Relaxed surfaces of Rb4SnO4 (P212121)

Miller indices refer to the conventional cell with roughly a = 7.6 Å, b = 7.9 Å, c = 13.6 Å. A slab's termination, or an adsorbate's site, needn't be the most stable one. Unless it was free, the lattice is the bulk crystal's, which may come from another functional.

A (110) slab (32 O, 32 Rb and 8 Sn atoms), relaxed in r2SCAN with the first 24 atoms held:
72
Lattice="11.0135 0 0 0 13.6145 0 0 0 26.9723" pbc="T T F"
Rb 10.266 8.673 11.515
O 7.171 7.523 11.704
Rb 5.138 12.881 11.919
O 5.537 2.158 12.229
Rb 9.889 4.055 12.284
O 3.352 5.418 12.26
Rb 2.327 8.05 12.301
O 0.101 11.456 12.297
O 8.636 1.389 12.491
Rb 0.425 0.734 12.683
Rb 6.35 4.942 13.046
Rb 3.193 2.753 13.52
Rb 5.596 9.56 13.453
Rb 2.439 11.749 13.926
Rb 8.364 7.541 14.29
O 0.154 8.196 14.481
Rb 6.462 1.243 14.671
O 8.689 4.649 14.676
O 3.253 8.965 14.744
Rb 9.914 10.862 14.688
O 5.437 12.225 14.713
Rb 3.651 6.074 15.053
O 1.618 0.716 15.269
Rb 9.537 1.866 15.457
Rb 10.494 9.91 7.94
Rb 7.741 11.904 8.71
Rb 2.573 7.371 8.759
O 2.886 4.634 9.217
O 8.424 8.891 9.156
Rb 4.031 10.747 9.248
O 5.122 8.185 9.29
O 10.493 12.348 9.348
Rb 10.056 1.46 9.49
Rb 8.995 6.056 9.617
O 1.443 9.861 9.823
O 7.111 0.514 9.941
Rb 3.481 1.832 9.934
Rb 5.383 5.419 9.928
Sn 6.758 8.769 10.219
O 7.79 3.735 10.488
Sn 0.924 11.654 10.518
O 2.531 12.772 10.78
Sn 1.981 4.8 10.943
O 0.523 6.15 10.883
O 6.366 10.611 10.861
Sn 7.224 1.997 11.224
O 1.298 3.006 11.455
Rb 8.502 12.298 11.881
Rb 0.287 5.491 15.091
O 7.492 9.813 15.517
Sn 1.565 8.804 15.748
Sn 6.809 11.608 16.029
O 2.423 3.804 16.112
O 8.266 12.957 16.09
O 6.258 5.965 16.193
Sn 7.866 4.847 16.454
O 0.999 10.542 16.484
Sn 2.031 1.962 16.754
O 1.678 7.321 17.031
Rb 5.308 8.639 17.039
Rb 3.406 12.226 17.045
O 7.347 3.053 17.15
Rb 10.807 12.863 17.355
Rb 9.746 8.267 17.482
O 9.31 5.541 17.624
O 3.667 1.378 17.682
Rb 4.758 3.94 17.724
O 0.365 2.083 17.816
O 5.903 11.441 17.755
Rb 6.216 0.564 18.213
Rb 1.048 5.096 18.263
Rb 9.309 3.103 19.032

A (001) slab (16 O, 16 Rb and 4 Sn atoms), relaxed in r2SCAN:
36
Lattice="7.6366 0 0 0 7.9359 0 0 0 28.0832" pbc="T T F"
Rb 4.209 4.418 7.922
O 5.136 6.867 8.422
Rb 1.061 2.309 8.463
O 5.869 2.346 8.616
Sn 5.952 0.486 9.305
Rb 7.346 5.331 9.252
O 0.248 0.087 9.545
Rb 2.822 7.153 10.045
O 2.393 4.305 10.072
O 5.201 0.481 11.146
Rb 4.862 3.196 11.255
O 7.409 3.972 11.85
Sn 1.688 4.44 11.931
Rb 0.253 1.158 12.203
O 1.811 6.296 12.606
Rb 6.361 6.337 12.863
O 2.539 3.169 13.181
Rb 3.572 0.549 13.325
Rb 7.39 3.419 14.759
O 6.358 0.799 14.902
Rb 2.542 5.567 15.22
O 5.629 5.608 15.477
Rb 4.071 2.81 15.88
Sn 5.507 7.464 16.152
O 3.591 7.932 16.234
Rb 1.043 0.772 16.828
O 1.383 3.487 16.938
Rb 6.641 4.751 18.038
O 6.212 7.599 18.011
O 4.066 3.881 18.538
Sn 2.134 3.482 18.778
Rb 3.528 6.573 18.831
O 2.051 1.622 19.467
Rb 4.879 1.659 19.621
O 1.318 5.037 19.661
Rb 0.39 7.486 20.162

A (102) slab (48 O, 48 Rb and 12 Sn atoms), relaxed in r2SCAN:
108
Lattice="7.9359 0 0 0 20.4603 0 0 0 31.0577" pbc="T T F"
Rb 5.601 3.371 7.954
Rb 1.075 5.453 8.11
O 3.686 5.119 8.554
Rb 4.215 12.177 8.628
Rb 6.151 19.392 8.589
O 3.855 18.058 8.806
O 0.017 3.284 9.28
Rb 7.096 14.371 9.265
O 4.426 14.752 9.405
Rb 1.225 18.014 9.423
O 6.873 11.492 9.545
Rb 2.771 2.668 9.784
Rb 7.217 8.556 9.912
O 5.557 1.3 9.951
Sn 4.495 16.623 9.988
O 0.742 0.215 10.172
Sn 3.572 6.025 10.305
Sn 7.443 1.741 10.419
O 2.301 11.321 10.353
O 6.422 17.064 10.362
O 1.659 6.539 10.551
O 4.85 7.444 10.793
Sn 0.419 11.634 10.851
Rb 3.502 19.948 10.875
Rb 6.841 5.193 11.418
O 3.979 4.571 11.598
O 3.305 16.886 11.582
Rb 5.055 10.592 11.733
O 0.308 13.426 11.693
Rb 3.106 13.818 11.67
Rb 2.333 8.857 12.03
O 7.887 10.242 12.185
O 7.591 2.359 12.292
Rb 0.603 16.088 12.273
Rb 4.869 2.315 12.82
Rb 1.631 4.425 12.976
Rb 5.655 18.15 12.956
Rb 0.848 20.363 13.2
O 3.675 20.263 13.581
Rb 4.516 6.524 13.693
O 3.912 12.353 13.833
Rb 6.291 13.748 13.751
Rb 7.08 8.813 14.345
O 4.271 9.215 14.313
Rb 1.107 12.098 14.276
O 7.194 5.719 14.352
O 0.065 18.021 14.409
Rb 2.894 17.513 14.548
Rb 7.398 2.679 15.143
Sn 4.442 10.987 15.158
O 0.804 15.052 15.214
O 5.6 16.065 15.213
O 2.363 5.604 15.41
Sn 3.518 0.413 15.452
O 6.33 11.344 15.647
Sn 7.486 16.534 15.606
O 1.632 0.883 15.845
O 4.772 1.895 15.844
Sn 0.474 5.961 15.9
Rb 3.43 14.268 15.914
Rb 6.862 19.895 16.51
O 4.033 19.387 16.648
O 0.304 7.732 16.745
Rb 3.112 8.135 16.713
O 3.226 11.228 16.706
Rb 5.075 4.849 16.781
O 7.88 4.595 17.225
Rb 2.323 3.199 17.307
Rb 0.548 10.423 17.364
O 7.643 17.145 17.477
Rb 4.816 17.045 17.858
Rb 5.599 12.522 18.082
Rb 1.687 19.257 18.102
Rb 0.901 14.632 18.238
Rb 4.571 0.859 18.785
O 3.623 14.589 18.765
O 3.919 6.705 18.873
Rb 6.301 8.091 19.028
Rb 1.087 6.355 19.324
Rb 7.074 3.129 19.388
O 4.276 3.521 19.364
O 7.273 0.062 19.476
O 0.011 12.376 19.459
Rb 2.873 11.754 19.64
Sn 4.387 5.313 20.207
Rb 7.47 17.459 20.182
O 0.882 9.503 20.265
O 5.627 10.408 20.507
Sn 3.475 15.207 20.639
O 6.268 5.626 20.705
O 2.454 20.344 20.696
Sn 7.54 10.922 20.752
O 4.71 16.732 20.886
Sn 0.527 0.324 21.069
Rb 3.249 8.392 21.146
O 1.589 15.647 21.107
Rb 6.739 14.28 21.274
O 2.905 5.455 21.512
Rb 5.193 19.394 21.635
O 0.458 2.195 21.653
Rb 3.129 2.576 21.793
O 3.985 13.663 21.778
O 7.823 19.349 22.252
Rb 0.247 4.77 22.43
O 7.653 11.829 22.504
Rb 2.183 18.016 22.468
Rb 5.043 11.494 22.948
Rb 1.633 13.577 23.104
